Relaxed structures from a DFT study of Ruddlesden-Popper Sr3Ti2O7 with 2 Sn for Ti in 2 formula units; lowest arrangement found, stress-free

They can include metastable forms, forms that only their symmetry keeps from distorting, and reference structures, such as a clean host or a free molecule. Many lattices were held, and may come from another functional. Learned potentials proposed many of the starting structures, and made any amorphous part.

A crystal, started in the Ruddlesden–Popper n = 2 structure (SnSr3TiO7), loosely relaxed in PBEsol with the lattice free:
{"group": "P-1", "cell": {"a": 5.605, "b": 5.66, "c": 10.535, "alpha": 105.45, "beta": 90.07, "gamma": 90.03}, "sites": [["O", "2i", 0.0034, 0.9211, 0.3235], ["O", "2i", 0.0086, 0.389, 0.2881], ["O", "2i", 0.2469, 0.0163, 0.1121], ["O", "2i", 0.2499, 0.4071, 0.8964], ["O", "2i", 0.2524, 0.297, 0.4964], ["O", "2i", 0.4901, 0.9145, 0.3224], ["O", "2i", 0.4975, 0.3819, 0.2865], ["Sn", "2i", 0.2501, 0.3486, 0.6954], ["Sr", "2i", 0.2478, 0.9453, 0.8716], ["Sr", "2i", 0.2502, 0.7517, 0.5011], ["Sr", "2i", 0.2504, 0.5771, 0.1304], ["Ti", "2i", 0.2503, 0.1522, 0.3001]]}

A crystal, started in the Ruddlesden–Popper n = 2 structure (SnSr3TiO7), loosely relaxed in PBEsol with the lattice free:
{"group": "Cc", "cell": {"a": 20.59, "b": 5.6, "c": 5.59, "beta": 90.41}, "sites": [["O", "4a", 0.053, 0.2763, 0.4755], ["O", "4a", 0.1504, 0.0553, 0.7882], ["O", "4a", 0.1626, 0.4447, 0.1778], ["O", "4a", 0.2552, 0.2207, 0.4901], ["O", "4a", 0.3448, 0.4992, 0.7389], ["O", "4a", 0.3538, 0.0052, 0.2325], ["O", "4a", 0.4433, 0.2743, 0.4925], ["Sn", "4a", 0.1544, 0.25, 0.4831], ["Sr", "4a", 0.0615, 0.2568, 0.9947], ["Sr", "4a", 0.2569, 0.2477, 0.97], ["Sr", "4a", 0.4342, 0.2569, 0.9764], ["Ti", "4a", 0.3503, 0.2494, 0.47]]}

A crystal, started in the Ruddlesden–Popper n = 2 structure (SnSr3TiO7), relaxed in PBEsol with the lattice free:
{"group": "P2_1/m", "cell": {"a": 5.661, "b": 5.606, "c": 10.534, "beta": 105.45}, "sites": [["O", "2e", 0.0157, 0.25, 0.1121], ["O", "2e", 0.2976, 0.25, 0.4964], ["O", "2e", 0.4067, 0.25, 0.8964], ["O", "4f", 0.0822, 0.5067, 0.6768], ["O", "4f", 0.3853, 0.0055, 0.2871], ["Sn", "2e", 0.3487, 0.25, 0.6954], ["Sr", "2e", 0.0545, 0.75, 0.1284], ["Sr", "2e", 0.2482, 0.75, 0.4988], ["Sr", "2e", 0.4227, 0.75, 0.8696], ["Ti", "2e", 0.1522, 0.25, 0.3001]]}

A crystal, started in the Ruddlesden–Popper n = 2 structure (SnSr3TiO7), relaxed in r2SCAN+rVV10 with the lattice free:
{"group": "P2_1/m", "cell": {"a": 5.64, "b": 5.606, "c": 10.584, "beta": 105.36}, "sites": [["O", "2e", 0.0254, 0.25, 0.1124], ["O", "2e", 0.2869, 0.25, 0.4968], ["O", "2e", 0.416, 0.25, 0.8953], ["O", "4f", 0.0842, 0.5061, 0.6803], ["O", "4f", 0.389, 0.0053, 0.2922], ["Sn", "2e", 0.348, 0.25, 0.695], ["Sr", "2e", 0.0574, 0.75, 0.1285], ["Sr", "2e", 0.2496, 0.75, 0.4993], ["Sr", "2e", 0.4261, 0.75, 0.8697], ["Ti", "2e", 0.1521, 0.25, 0.3011]]}

A crystal, started in the Ruddlesden–Popper n = 2 structure (SnSr3TiO7), relaxed in LDA with the lattice free:
{"group": "P2_1/m", "cell": {"a": 5.609, "b": 5.547, "c": 10.434, "beta": 105.46}, "sites": [["O", "2e", 0.0148, 0.25, 0.1116], ["O", "2e", 0.2983, 0.25, 0.4961], ["O", "2e", 0.4063, 0.25, 0.8968], ["O", "4f", 0.0819, 0.5066, 0.6762], ["O", "4f", 0.3853, 0.0053, 0.287], ["Sn", "2e", 0.3486, 0.25, 0.6954], ["Sr", "2e", 0.0546, 0.75, 0.128], ["Sr", "2e", 0.2481, 0.75, 0.4988], ["Sr", "2e", 0.4229, 0.75, 0.8696], ["Ti", "2e", 0.1525, 0.25, 0.3006]]}
